Relaxed structures from a DFT study of an adlayer of Al(CH3) on Mo(321)

They can include metastable forms and reference structures, such as a clean host or a free molecule. Learned potentials proposed many of the starting structures, and made any amorphous part.

A slab (Al6C6H18Mo66), relaxed in rev-vdW-DF2 with the first 30 atoms held:
96
Lattice="9.9571 0 0 -1.9914 11.1768 0 0 0 27.5" pbc="T T F"
Mo 0 0 6
Mo 7.966 1.863 6
Mo 5.974 3.726 6
Mo 3.983 5.588 6
Mo 1.991 7.451 6
Mo 0 9.314 6
Mo 2.987 0.532 6.841
Mo 0.996 2.395 6.841
Mo 8.961 4.258 6.841
Mo 6.97 6.121 6.841
Mo 4.978 7.983 6.841
Mo 2.987 9.846 6.841
Mo 5.974 1.065 7.683
Mo 3.983 2.927 7.683
Mo 1.991 4.79 7.683
Mo 0 6.653 7.683
Mo 7.966 8.516 7.683
Mo 5.974 10.379 7.683
Mo 8.961 1.597 8.525
Mo 6.97 3.46 8.525
Mo 4.978 5.322 8.525
Mo 2.987 7.185 8.525
Mo 0.996 9.048 8.525
Mo -0.996 10.911 8.525
Mo 3.983 0.266 9.366
Mo 1.991 2.129 9.366
Mo 0 3.992 9.366
Mo 7.966 5.854 9.366
Mo 5.974 7.717 9.366
Mo 3.983 9.58 9.366
Mo 6.981 0.802 10.236
Mo 4.993 2.659 10.231
Mo 3.007 4.522 10.212
Mo 1.004 6.386 10.192
Mo -1.002 8.257 10.174
Mo 6.972 10.126 10.202
Mo 0.04 10.628 11.037
Mo 0.046 1.321 11.057
Mo 8.009 3.182 11.064
Mo 6.016 5.042 11.082
Mo 4.021 6.91 11.075
Mo 2.041 8.776 11.052
Mo 3.03 1.819 11.913
Mo 1.05 3.727 11.88
Mo -0.956 5.585 11.885
Mo 6.984 7.45 11.864
Mo 5.028 9.272 11.917
Mo 3.022 11.148 11.916
Mo -0.042 7.986 12.61
Mo 3.963 4.255 12.744
Mo 1.988 6.142 12.742
Mo 7.951 9.862 12.721
Mo 8.014 0.553 12.826
Mo 5.976 2.406 12.822
Mo 1.015 1.075 13.503
Mo 9.036 2.975 13.475
Mo 7.04 4.785 13.553
Mo 5.056 6.637 13.605
Mo 2.991 8.463 13.626
Mo 0.941 10.363 13.594
Mo 1.984 3.427 14.211
Mo 3.982 10.848 14.219
Mo 0.045 5.331 14.278
Mo 8.015 7.261 14.306
Mo 5.987 9.028 14.294
Mo 4.068 1.512 14.435
Al 0.765 7.905 15.04
Al 5.037 3.994 15.127
Al 7.227 1.962 15.222
Al 2.955 6.079 15.271
Al -1.24 9.965 15.297
Al 2.09 10.189 15.997
C -0.575 6.585 16.253
H 3.737 1.856 16.512
H -0.423 5.488 16.454
H 8.306 6.801 16.493
C 4.26 2.853 16.648
H 3.488 3.476 17.124
H -0.027 7.073 17.086
C 7.655 2.084 17.16
C -1.677 10.385 17.194
H 8.732 1.889 17.286
C 2.917 6.058 17.28
H 7.194 10.512 17.332
H 5.042 2.627 17.388
H 0.81 0.139 17.514
H 7.449 3.091 17.557
H 2.664 7.067 17.645
H 2.185 5.347 17.695
H 3.909 5.81 17.69
H 7.1 1.346 17.76
H -1.347 9.577 17.868
C 2.008 10.036 17.971
H 1.32 9.252 18.324
H 3.009 9.813 18.372
H 1.673 10.989 18.412

A slab (Al6C6H18Mo66), relaxed in rev-vdW-DF2 with the first 30 atoms held:
96
Lattice="9.9571 0 0 -1.9914 11.1768 0 0 0 27.5" pbc="T T F"
Mo 0 0 6
Mo 7.966 1.863 6
Mo 5.974 3.726 6
Mo 3.983 5.588 6
Mo 1.991 7.451 6
Mo 0 9.314 6
Mo 2.987 0.532 6.841
Mo 0.996 2.395 6.841
Mo 8.961 4.258 6.841
Mo 6.97 6.121 6.841
Mo 4.978 7.983 6.841
Mo 2.987 9.846 6.841
Mo 5.974 1.065 7.683
Mo 3.983 2.927 7.683
Mo 1.991 4.79 7.683
Mo 0 6.653 7.683
Mo 7.966 8.516 7.683
Mo 5.974 10.379 7.683
Mo 8.961 1.597 8.525
Mo 6.97 3.46 8.525
Mo 4.978 5.322 8.525
Mo 2.987 7.185 8.525
Mo 0.996 9.048 8.525
Mo -0.996 10.911 8.525
Mo 3.983 0.266 9.366
Mo 1.991 2.129 9.366
Mo 0 3.992 9.366
Mo 7.966 5.854 9.366
Mo 5.974 7.717 9.366
Mo 3.983 9.58 9.366
Mo 6.981 0.801 10.236
Mo 4.993 2.659 10.232
Mo 3.007 4.522 10.212
Mo 1.004 6.386 10.192
Mo -1.002 8.257 10.174
Mo 6.972 10.126 10.202
Mo 0.04 10.628 11.037
Mo 0.046 1.321 11.056
Mo 8.009 3.182 11.064
Mo 6.015 5.042 11.082
Mo 4.021 6.91 11.075
Mo 2.041 8.776 11.052
Mo 3.03 1.819 11.913
Mo 1.05 3.726 11.88
Mo -0.956 5.585 11.885
Mo 6.984 7.45 11.864
Mo 5.028 9.272 11.917
Mo 3.022 11.148 11.916
Mo -0.042 7.986 12.61
Mo 3.963 4.254 12.745
Mo 1.988 6.142 12.742
Mo 7.951 9.862 12.721
Mo 8.014 0.553 12.826
Mo 5.976 2.406 12.822
Mo 1.016 1.075 13.503
Mo 9.035 2.974 13.475
Mo 7.039 4.785 13.553
Mo 5.055 6.636 13.606
Mo 2.99 8.462 13.627
Mo 0.941 10.362 13.595
Mo 1.983 3.426 14.211
Mo 3.983 10.848 14.219
Mo 0.044 5.331 14.277
Mo 8.014 7.261 14.306
Mo 5.987 9.028 14.293
Mo 4.068 1.512 14.436
Al 0.765 7.905 15.04
Al 5.037 3.993 15.127
Al 7.227 1.962 15.222
Al 2.954 6.078 15.271
Al -1.24 9.966 15.296
Al 2.093 10.188 15.997
C -0.576 6.586 16.253
H 3.731 1.857 16.511
H -0.424 5.489 16.454
H 8.305 6.802 16.492
C 4.264 2.849 16.648
H 3.498 3.475 17.13
H -0.028 7.075 17.086
C 7.661 2.089 17.159
C -1.683 10.381 17.193
H 8.74 1.91 17.28
C 2.901 6.045 17.279
H 7.192 10.547 17.319
H 5.047 2.615 17.384
H 0.834 0.113 17.53
H 7.44 3.092 17.557
H 2.615 7.043 17.65
H 2.186 5.311 17.684
H 3.896 5.824 17.696
H 7.12 1.342 17.761
H -1.393 9.554 17.862
C 2.023 10.021 17.971
H 1.207 9.374 18.326
H 2.974 9.612 18.348
H 1.88 11.013 18.43

A slab (Al6C6H18Mo66), relaxed in rev-vdW-DF2 with the first 30 atoms held:
96
Lattice="9.9571 0 0 -1.9914 11.1768 0 0 0 27.5" pbc="T T F"
Mo 0 0 6
Mo 7.966 1.863 6
Mo 5.974 3.726 6
Mo 3.983 5.588 6
Mo 1.991 7.451 6
Mo 0 9.314 6
Mo 2.987 0.532 6.841
Mo 0.996 2.395 6.841
Mo 8.961 4.258 6.841
Mo 6.97 6.121 6.841
Mo 4.978 7.983 6.841
Mo 2.987 9.846 6.841
Mo 5.974 1.065 7.683
Mo 3.983 2.927 7.683
Mo 1.991 4.79 7.683
Mo 0 6.653 7.683
Mo 7.966 8.516 7.683
Mo 5.974 10.379 7.683
Mo 8.961 1.597 8.525
Mo 6.97 3.46 8.525
Mo 4.978 5.322 8.525
Mo 2.987 7.185 8.525
Mo 0.996 9.048 8.525
Mo -0.996 10.911 8.525
Mo 3.983 0.266 9.366
Mo 1.991 2.129 9.366
Mo 0 3.992 9.366
Mo 7.966 5.854 9.366
Mo 5.974 7.717 9.366
Mo 3.983 9.58 9.366
Mo 6.98 0.805 10.239
Mo 4.995 2.663 10.236
Mo 3.008 4.523 10.217
Mo 1.004 6.382 10.193
Mo -1.004 8.254 10.172
Mo 6.971 10.128 10.201
Mo 0.034 10.626 11.036
Mo 0.043 1.321 11.057
Mo 8.007 3.181 11.068
Mo 6.016 5.044 11.084
Mo 4.019 6.909 11.074
Mo 2.037 8.772 11.051
Mo 3.03 1.825 11.919
Mo 1.057 3.723 11.891
Mo -0.954 5.583 11.883
Mo 6.984 7.451 11.858
Mo 5.018 9.277 11.913
Mo 3.02 11.148 11.906
Mo -0.046 7.984 12.609
Mo 1.989 6.136 12.744
Mo 7.936 9.857 12.718
Mo 8.004 0.554 12.821
Mo 5.989 2.42 12.842
Mo 3.98 4.263 12.787
Mo 1.002 1.079 13.505
Mo 9.041 2.98 13.479
Mo 7.043 4.802 13.54
Mo 5.053 6.641 13.59
Mo 2.98 8.466 13.614
Mo 0.916 10.333 13.587
Mo 3.962 10.848 14.207
Mo 3.984 1.51 14.34
Mo 2.03 3.408 14.255
Mo 0.049 5.323 14.278
Mo 8.009 7.239 14.301
Mo 5.967 9.033 14.278
Al 0.762 7.902 15.037
Al 7.217 1.933 15.229
Al 5.033 4.03 15.228
Al 2.941 6.075 15.274
Al -1.256 9.962 15.291
Al 2.038 10.254 15.994
C -0.586 6.596 16.249
H -0.419 5.502 16.454
H 8.29 6.796 16.483
H 8.949 1.724 17.085
C 7.891 2.026 17.094
H -0.052 7.092 17.085
C 4.984 3.688 17.201
C -1.702 10.26 17.209
C 2.829 6.239 17.272
H 7.171 10.398 17.349
H 5.285 2.66 17.447
H 7.829 3.052 17.486
H 3.965 3.838 17.581
H 2.317 7.173 17.553
H -1.19 11.152 17.602
H 5.66 4.378 17.734
H 2.301 5.398 17.746
H 3.844 6.294 17.695
H 7.341 1.357 17.774
H -1.396 9.396 17.822
C 1.981 10.115 17.967
H 1.173 9.467 18.34
H 2.938 9.724 18.346
H 1.83 11.117 18.402

A slab (Al6C6H18Mo66), relaxed in rev-vdW-DF2 with the first 30 atoms held:
96
Lattice="9.9571 0 0 -1.9914 11.1768 0 0 0 27.5" pbc="T T F"
Mo 0 0 6
Mo 7.966 1.863 6
Mo 5.974 3.726 6
Mo 3.983 5.588 6
Mo 1.991 7.451 6
Mo 0 9.314 6
Mo 2.987 0.532 6.841
Mo 0.996 2.395 6.841
Mo 8.961 4.258 6.841
Mo 6.97 6.121 6.841
Mo 4.978 7.983 6.841
Mo 2.987 9.846 6.841
Mo 5.974 1.065 7.683
Mo 3.983 2.927 7.683
Mo 1.991 4.79 7.683
Mo 0 6.653 7.683
Mo 7.966 8.516 7.683
Mo 5.974 10.379 7.683
Mo 8.961 1.597 8.525
Mo 6.97 3.46 8.525
Mo 4.978 5.322 8.525
Mo 2.987 7.185 8.525
Mo 0.996 9.048 8.525
Mo -0.996 10.911 8.525
Mo 3.983 0.266 9.366
Mo 1.991 2.129 9.366
Mo 0 3.992 9.366
Mo 7.966 5.854 9.366
Mo 5.974 7.717 9.366
Mo 3.983 9.58 9.366
Mo 6.989 0.802 10.233
Mo 4.995 2.654 10.216
Mo 2.999 4.52 10.197
Mo 1 6.388 10.184
Mo -1.006 8.26 10.18
Mo 6.974 10.128 10.218
Mo 4.017 6.906 11.044
Mo 0.04 1.328 11.069
Mo 8.009 3.181 11.078
Mo 6.032 5.046 11.063
Mo 2.037 8.773 11.058
Mo 0.036 10.64 11.059
Mo 1.023 3.737 11.848
Mo 3.02 1.825 11.923
Mo -0.966 5.584 11.915
Mo 6.984 7.444 11.866
Mo 5.022 9.284 11.907
Mo 3.041 11.142 11.918
Mo -0.026 7.991 12.6
Mo 3.954 4.253 12.66
Mo 1.995 6.125 12.747
Mo 7.94 9.86 12.721
Mo 5.996 2.399 12.78
Mo 7.984 0.539 12.862
Mo 1.018 1.076 13.521
Mo 9.077 2.972 13.509
Mo 7.045 4.787 13.6
Mo 4.999 6.633 13.575
Mo 2.956 8.492 13.564
Mo 0.961 10.381 13.613
Mo 4.011 1.541 14.305
Mo 2.089 3.464 14.32
Mo 0.099 5.336 14.302
Mo 8.082 7.265 14.347
Mo 5.962 8.998 14.306
Mo 3.963 10.817 14.255
Al 4.941 4.017 15.022
Al 0.793 7.986 15.071
Al 7.132 2.118 15.226
Al 2.953 6.145 15.325
Al -1.295 9.954 15.303
Al 6.037 6.478 15.957
C -0.436 6.602 16.243
C 3.43 2.796 16.255
H 8.441 6.884 16.439
H 3.531 1.71 16.514
H 2.365 3.077 16.491
H -0.357 5.507 16.484
H 4 3.313 17.055
H 0.095 7.09 17.085
C 7.262 2.052 17.213
C -1.623 10.51 17.188
H 0.576 0.407 17.326
C 2.753 6.094 17.332
H 7.983 1.277 17.516
H 7.289 10.321 17.482
H 7.621 3.021 17.597
H 1.794 5.651 17.641
H 6.298 1.823 17.694
H 3.548 5.502 17.809
H 2.819 7.111 17.754
C 6.176 6.328 17.935
H -0.973 9.948 17.88
H 5.915 5.323 18.302
H 7.196 6.55 18.284
H 5.497 7.049 18.416

A slab (Al9C9H27Mo66), relaxed in rev-vdW-DF2 with the first 30 atoms held:
111
Lattice="9.9571 0 0 -1.9914 11.1768 0 0 0 27.5" pbc="T T F"
Mo 0 0 6
Mo 7.966 1.863 6
Mo 5.974 3.726 6
Mo 3.983 5.588 6
Mo 1.991 7.451 6
Mo 0 9.314 6
Mo 2.987 0.532 6.841
Mo 0.996 2.395 6.841
Mo 8.961 4.258 6.841
Mo 6.97 6.121 6.841
Mo 4.978 7.983 6.841
Mo 2.987 9.846 6.841
Mo 5.974 1.065 7.683
Mo 3.983 2.927 7.683
Mo 1.991 4.79 7.683
Mo 0 6.653 7.683
Mo 7.966 8.516 7.683
Mo 5.974 10.379 7.683
Mo 8.961 1.597 8.525
Mo 6.97 3.46 8.525
Mo 4.978 5.322 8.525
Mo 2.987 7.185 8.525
Mo 0.996 9.048 8.525
Mo -0.996 10.911 8.525
Mo 3.983 0.266 9.366
Mo 1.991 2.129 9.366
Mo 0 3.992 9.366
Mo 7.966 5.854 9.366
Mo 5.974 7.717 9.366
Mo 3.983 9.58 9.366
Mo 6.974 0.794 10.203
Mo 4.98 2.669 10.191
Mo 2.991 4.52 10.203
Mo 0.998 6.395 10.191
Mo -0.992 8.245 10.203
Mo 6.972 10.12 10.191
Mo 0.034 1.331 11.055
Mo 8.025 3.184 11.059
Mo 6.008 5.057 11.055
Mo 4.042 6.909 11.059
Mo 2.025 8.782 11.055
Mo 0.059 10.635 11.059
Mo 3.013 1.854 11.864
Mo 1.031 3.698 11.919
Mo -0.97 5.58 11.864
Mo 7.005 7.424 11.919
Mo 5.004 9.305 11.864
Mo 3.023 11.149 11.919
Mo 5.96 2.394 12.624
Mo 1.977 6.12 12.624
Mo 7.952 9.846 12.624
Mo 7.97 0.531 12.772
Mo 3.988 4.257 12.772
Mo 0.005 7.983 12.772
Mo 1.032 1.065 13.571
Mo 9.02 2.935 13.611
Mo 7.006 4.791 13.571
Mo 5.038 6.661 13.611
Mo 3.023 8.517 13.571
Mo 1.055 10.387 13.611
Mo 4.133 1.585 14.357
Mo 2.082 3.411 14.362
Mo 0.151 5.311 14.357
Mo 8.056 7.136 14.363
Mo 6.125 9.036 14.357
Mo 4.073 10.861 14.362
Al 6.858 2.232 15.007
Al 2.876 5.959 15.007
Al -1.107 9.684 15.007
Al 8.968 0.551 15.357
Al 4.985 4.277 15.357
Al 1.002 8.002 15.357
Al 2.084 0.884 15.953
Al 8.06 4.605 15.953
Al 4.076 8.332 15.953
C 5.565 1.054 16.272
C 1.582 4.782 16.272
C 7.557 8.507 16.272
H 4.481 1.359 16.44
H 0.499 5.087 16.439
H 6.473 8.812 16.44
H 1.645 3.699 16.554
H 7.62 7.424 16.553
H 3.636 11.147 16.552
H 6.088 1.569 17.102
H 2.104 5.3 17.101
H 8.079 9.024 17.102
C 8.778 0.554 17.369
C 4.798 4.283 17.369
C 0.813 8.006 17.369
H 7.783 0.205 17.685
H 3.796 3.957 17.689
H -0.185 7.665 17.686
H 8.94 1.563 17.782
H 4.984 5.288 17.782
H 0.984 9.013 17.782
C 2.191 0.814 17.94
H 5.519 3.606 17.852
C 8.17 4.524 17.938
H 1.543 7.34 17.853
C 4.184 8.255 17.939
H 7.522 11.071 17.853
H 3.229 0.949 18.286
H -0.744 4.619 18.282
H 5.225 8.371 18.285
H 1.587 1.623 18.383
H 7.771 3.587 18.356
H 7.597 5.351 18.388
H 3.802 7.311 18.357
H 3.595 9.073 18.386
H -0.166 11.042 18.36

A slab (Al9C9H27Mo66), relaxed in rev-vdW-DF2 with the first 30 atoms held:
111
Lattice="9.9571 0 0 -1.9914 11.1768 0 0 0 27.5" pbc="T T F"
Mo 0 0 6
Mo 7.966 1.863 6
Mo 5.974 3.726 6
Mo 3.983 5.588 6
Mo 1.991 7.451 6
Mo 0 9.314 6
Mo 2.987 0.532 6.841
Mo 0.996 2.395 6.841
Mo 8.961 4.258 6.841
Mo 6.97 6.121 6.841
Mo 4.978 7.983 6.841
Mo 2.987 9.846 6.841
Mo 5.974 1.065 7.683
Mo 3.983 2.927 7.683
Mo 1.991 4.79 7.683
Mo 0 6.653 7.683
Mo 7.966 8.516 7.683
Mo 5.974 10.379 7.683
Mo 8.961 1.597 8.525
Mo 6.97 3.46 8.525
Mo 4.978 5.322 8.525
Mo 2.987 7.185 8.525
Mo 0.996 9.048 8.525
Mo -0.996 10.911 8.525
Mo 3.983 0.266 9.366
Mo 1.991 2.129 9.366
Mo 0 3.992 9.366
Mo 7.966 5.854 9.366
Mo 5.974 7.717 9.366
Mo 3.983 9.58 9.366
Mo 6.974 0.794 10.203
Mo 4.981 2.669 10.191
Mo 2.991 4.52 10.203
Mo 0.998 6.395 10.191
Mo -0.992 8.245 10.203
Mo 6.972 10.12 10.191
Mo 0.034 1.331 11.055
Mo 8.025 3.184 11.059
Mo 6.008 5.057 11.054
Mo 4.042 6.909 11.059
Mo 2.025 8.782 11.054
Mo 0.059 10.635 11.059
Mo 3.013 1.854 11.864
Mo 1.031 3.698 11.919
Mo -0.97 5.58 11.864
Mo 7.005 7.424 11.919
Mo 5.004 9.305 11.864
Mo 3.023 11.149 11.919
Mo 5.96 2.394 12.624
Mo 1.977 6.12 12.624
Mo 7.952 9.846 12.624
Mo 7.97 0.531 12.772
Mo 3.988 4.257 12.772
Mo 0.005 7.983 12.772
Mo 1.032 1.066 13.571
Mo 9.02 2.935 13.612
Mo 7.006 4.791 13.571
Mo 5.038 6.661 13.611
Mo 3.023 8.517 13.571
Mo 1.055 10.387 13.611
Mo 4.133 1.585 14.357
Mo 2.082 3.411 14.362
Mo 0.151 5.312 14.357
Mo 8.056 7.137 14.363
Mo 6.125 9.036 14.356
Mo 4.073 10.861 14.362
Al 6.858 2.233 15.007
Al 2.876 5.958 15.007
Al -1.106 9.685 15.007
Al 8.968 0.551 15.357
Al 4.985 4.277 15.357
Al 1.002 8.003 15.358
Al 2.084 0.885 15.954
Al 8.059 4.608 15.953
Al 4.077 8.329 15.953
C 5.566 1.054 16.273
C 1.582 4.781 16.272
C 7.556 8.508 16.272
H 4.482 1.359 16.441
H 0.499 5.087 16.44
H 6.471 8.813 16.438
H 1.644 3.698 16.554
H 7.62 7.426 16.555
H 3.636 11.147 16.552
H 6.089 1.568 17.103
H 2.105 5.298 17.101
H 8.076 9.028 17.101
C 8.773 0.548 17.368
C 4.797 4.282 17.369
C 0.819 8.015 17.37
H 7.783 0.18 17.68
H 3.797 3.95 17.688
H -0.187 7.707 17.694
H 8.915 1.559 17.784
H 4.978 5.287 17.782
H 1.025 9.018 17.78
C 2.187 0.819 17.94
H 5.522 3.608 17.852
C 8.168 4.534 17.94
H 1.53 7.327 17.853
C 4.192 8.244 17.938
H 7.528 11.078 17.854
H 3.22 0.977 18.29
H -0.748 4.643 18.284
H 5.237 8.32 18.279
H 1.563 1.613 18.382
H 7.779 3.595 18.36
H 7.584 5.357 18.384
H 3.778 7.312 18.355
H 3.634 9.08 18.391
H -0.15 11.038 18.359

A slab (Al9C9H27Mo66), relaxed in rev-vdW-DF2 with the first 30 atoms held:
111
Lattice="9.9571 0 0 -1.9914 11.1768 0 0 0 27.5" pbc="T T F"
Mo 0 0 6
Mo 7.966 1.863 6
Mo 5.974 3.726 6
Mo 3.983 5.588 6
Mo 1.991 7.451 6
Mo 0 9.314 6
Mo 2.987 0.532 6.841
Mo 0.996 2.395 6.841
Mo 8.961 4.258 6.841
Mo 6.97 6.121 6.841
Mo 4.978 7.983 6.841
Mo 2.987 9.846 6.841
Mo 5.974 1.065 7.683
Mo 3.983 2.927 7.683
Mo 1.991 4.79 7.683
Mo 0 6.653 7.683
Mo 7.966 8.516 7.683
Mo 5.974 10.379 7.683
Mo 8.961 1.597 8.525
Mo 6.97 3.46 8.525
Mo 4.978 5.322 8.525
Mo 2.987 7.185 8.525
Mo 0.996 9.048 8.525
Mo -0.996 10.911 8.525
Mo 3.983 0.266 9.366
Mo 1.991 2.129 9.366
Mo 0 3.992 9.366
Mo 7.966 5.854 9.366
Mo 5.974 7.717 9.366
Mo 3.983 9.58 9.366
Mo 6.974 0.787 10.206
Mo 4.981 2.663 10.193
Mo 2.99 4.516 10.189
Mo 0.997 6.399 10.187
Mo -0.98 8.25 10.23
Mo 6.98 10.116 10.209
Mo 6.003 5.043 11.044
Mo 0.027 1.333 11.052
Mo 8.02 3.187 11.054
Mo 4.033 6.907 11.057
Mo 2.027 8.793 11.072
Mo 0.042 10.641 11.055
Mo 3.014 1.858 11.869
Mo 1.03 3.702 11.911
Mo -0.976 5.575 11.872
Mo 7.021 7.399 11.891
Mo 5.018 9.291 11.899
Mo 3.026 11.148 11.921
Mo 5.954 2.381 12.633
Mo 1.976 6.121 12.597
Mo 7.998 9.861 12.701
Mo 7.978 0.556 12.766
Mo 3.975 4.253 12.766
Mo 0.003 7.971 12.799
Mo 1.037 1.101 13.558
Mo 9.022 2.952 13.62
Mo 6.968 4.765 13.562
Mo 5.013 6.618 13.593
Mo 3.026 8.488 13.61
Mo 1.019 10.414 13.604
Mo 6.075 9.043 14.166
Mo 0.064 5.299 14.315
Mo 4.126 1.596 14.37
Mo 2.087 3.458 14.358
Mo 8.015 7.091 14.402
Mo 4.067 10.833 14.402
Al 6.881 2.198 15.004
Al 2.758 6.106 15.016
Al -0.948 9.468 15.098
Al 9.009 0.403 15.304
Al 4.926 4.303 15.353
Al 1.817 9.347 15.833
Al 2.026 0.937 15.944
Al 8.009 4.555 15.953
Al 4.426 8.135 15.956
C 5.617 1.122 16.338
C 1.567 4.974 16.325
H 0.484 5.254 16.478
H 5.727 0.051 16.639
H 4.551 1.411 16.551
H 1.642 3.887 16.569
H 7.68 7.393 16.558
C 8.496 8.164 16.624
H 6.188 1.671 17.115
H -0.615 7.695 17.145
H 2.077 5.462 17.181
C 8.796 0.408 17.314
H 8.036 8.906 17.302
C 4.718 4.249 17.359
H 7.791 0.075 17.611
H 3.753 3.805 17.646
H 8.974 1.411 17.736
H 5.503 3.651 17.845
H 4.779 5.257 17.797
C 1.635 9.175 17.81
H 7.518 10.905 17.804
C 2.073 1.109 17.927
C 8.133 4.457 17.936
C 4.752 7.958 17.911
H 5.72 7.455 18.068
H 1.74 8.123 18.121
H 1.536 2.032 18.207
H 0.661 9.537 18.167
H 3.106 1.201 18.299
H 7.757 3.505 18.342
H -0.779 4.561 18.27
H 2.415 9.744 18.34
H 7.552 5.268 18.404
H 4.821 8.955 18.376
H 1.596 0.282 18.47
H 3.983 7.389 18.455

A slab (Al9C9H27Mo66), relaxed in rev-vdW-DF2 with the first 30 atoms held:
111
Lattice="9.9571 0 0 -1.9914 11.1768 0 0 0 27.5" pbc="T T F"
Mo 0 0 6
Mo 7.966 1.863 6
Mo 5.974 3.726 6
Mo 3.983 5.588 6
Mo 1.991 7.451 6
Mo 0 9.314 6
Mo 2.987 0.532 6.841
Mo 0.996 2.395 6.841
Mo 8.961 4.258 6.841
Mo 6.97 6.121 6.841
Mo 4.978 7.983 6.841
Mo 2.987 9.846 6.841
Mo 5.974 1.065 7.683
Mo 3.983 2.927 7.683
Mo 1.991 4.79 7.683
Mo 0 6.653 7.683
Mo 7.966 8.516 7.683
Mo 5.974 10.379 7.683
Mo 8.961 1.597 8.525
Mo 6.97 3.46 8.525
Mo 4.978 5.322 8.525
Mo 2.987 7.185 8.525
Mo 0.996 9.048 8.525
Mo -0.996 10.911 8.525
Mo 3.983 0.266 9.366
Mo 1.991 2.129 9.366
Mo 0 3.992 9.366
Mo 7.966 5.854 9.366
Mo 5.974 7.717 9.366
Mo 3.983 9.58 9.366
Mo 6.972 0.796 10.185
Mo 4.983 2.67 10.184
Mo 2.988 4.532 10.204
Mo 1.006 6.377 10.238
Mo -0.984 8.254 10.213
Mo 6.98 10.106 10.203
Mo 7.999 3.187 11.049
Mo 2.017 8.77 11.049
Mo 0.054 1.334 11.057
Mo 6.013 5.054 11.067
Mo 4.019 6.925 11.056
Mo 0.039 10.645 11.084
Mo 3.021 11.162 11.847
Mo 3.028 1.834 11.886
Mo 1.023 3.689 11.926
Mo -0.948 5.537 11.892
Mo 7.003 7.423 11.9
Mo 5.017 9.294 11.908
Mo 7.924 0.51 12.646
Mo 6.017 2.416 12.693
Mo 3.983 4.283 12.671
Mo 0.028 8.014 12.731
Mo 7.966 9.87 12.742
Mo 1.991 6.086 12.796
Mo 3.009 8.55 13.508
Mo 8.915 2.904 13.577
Mo 5.003 6.633 13.606
Mo 1.08 10.406 13.64
Mo 1.045 1.035 13.662
Mo 6.945 4.782 13.651
Mo 4.157 1.626 14.189
Mo 8.03 7.163 14.159
Mo 2.029 3.404 14.303
Mo 0.045 5.238 14.402
Mo 6.044 8.994 14.396
Mo 4.076 10.912 14.371
Al 8.831 0.402 15.027
Al 1.142 7.61 15.087
Al 6.808 2.499 15.344
Al 4.529 4.389 15.252
Al -1.024 9.616 15.252
Al 3.858 7.888 15.833
Al 2.405 0.945 15.999
Al 0.029 2.768 15.982
Al 6.344 6.411 15.98
C 5.63 10.496 16.389
H -0.292 5.611 16.547
C 0.558 6.347 16.603
H 5.845 9.438 16.673
H 4.582 10.725 16.688
H 2.669 4.094 17.038
C 3.717 4.438 17.098
H 1.384 5.849 17.126
H 6.229 11.072 17.131
C 6.568 2.371 17.341
H 0.132 7.115 17.271
C -1.088 9.405 17.263
H 8.345 8.464 17.49
H 5.59 1.926 17.576
H 3.723 5.431 17.569
H -0.097 9.376 17.738
H -1.65 10.22 17.749
H 7.341 1.759 17.828
H 6.613 3.37 17.801
H 4.248 3.738 17.759
C 3.555 8.159 17.784
C 2.76 0.813 17.944
C 6.643 6.213 17.936
H 3.109 9.158 17.931
C -0.078 2.848 17.967
H 7.615 5.721 18.107
H 1.486 11.174 18.132
H 2.838 7.426 18.187
H 3.218 1.753 18.286
H 9.1 3.566 18.269
H -0.318 1.882 18.437
H 0.882 3.189 18.384
H 5.867 5.616 18.436
H 6.682 7.196 18.432
H 4.467 8.098 18.396
H 1.865 0.63 18.554
